Relaxed crystal structures

CaVN2 (R-3m), relaxed in r2SCAN:
{"group": "R-3m", "cell": {"a": 3.056, "c": 16.132}, "sites": [["Ca", "3a", 0, 0, 0], ["V", "3b", 0, 0, 0.5], ["N", "6c", 0, 0, 0.234]]}

NaCrN2 (I-42d), no spin, relaxed in r2SCAN:
{"group": "I-42d", "cell": {"a": 5.058, "c": 8.216}, "sites": [["Cr", "4a", 0, 0, 0], ["Na", "4b", 0, 0, 0.5], ["N", "8d", 0.1286, 0.25, 0.125]]}

LuVN2 (R-3m), relaxed in r2SCAN:
{"group": "R-3m", "cell": {"a": 3.146, "c": 15.312}, "sites": [["Lu", "3a", 0, 0, 0], ["V", "3b", 0, 0, 0.5], ["N", "6c", 0, 0, 0.2423]]}

ScVN2 (I41/amd), relaxed in r2SCAN:
{"group": "I4_1/amd", "origin": 1, "cell": {"a": 4.357, "c": 8.514}, "sites": [["Sc", "4a", 0, 0, 0], ["V", "4b", 0, 0, 0.5], ["N", "8e", 0, 0, 0.2561]]}
